Relaxed crystal structures

Fe13Ag3 (P4/mmm), relaxed in r2SCAN:
{"group": "P4/mmm", "cell": {"a": 5.844, "c": 6.06}, "sites": [["Fe", "1a", 0, 0, 0], ["Fe", "2e", 0, 0.5, 0.5], ["Fe", "2f", 0, 0.5, 0], ["Fe", "8r", 0.2425, 0.2425, 0.2405], ["Ag", "1b", 0, 0, 0.5], ["Ag", "1c", 0.5, 0.5, 0], ["Ag", "1d", 0.5, 0.5, 0.5]]}
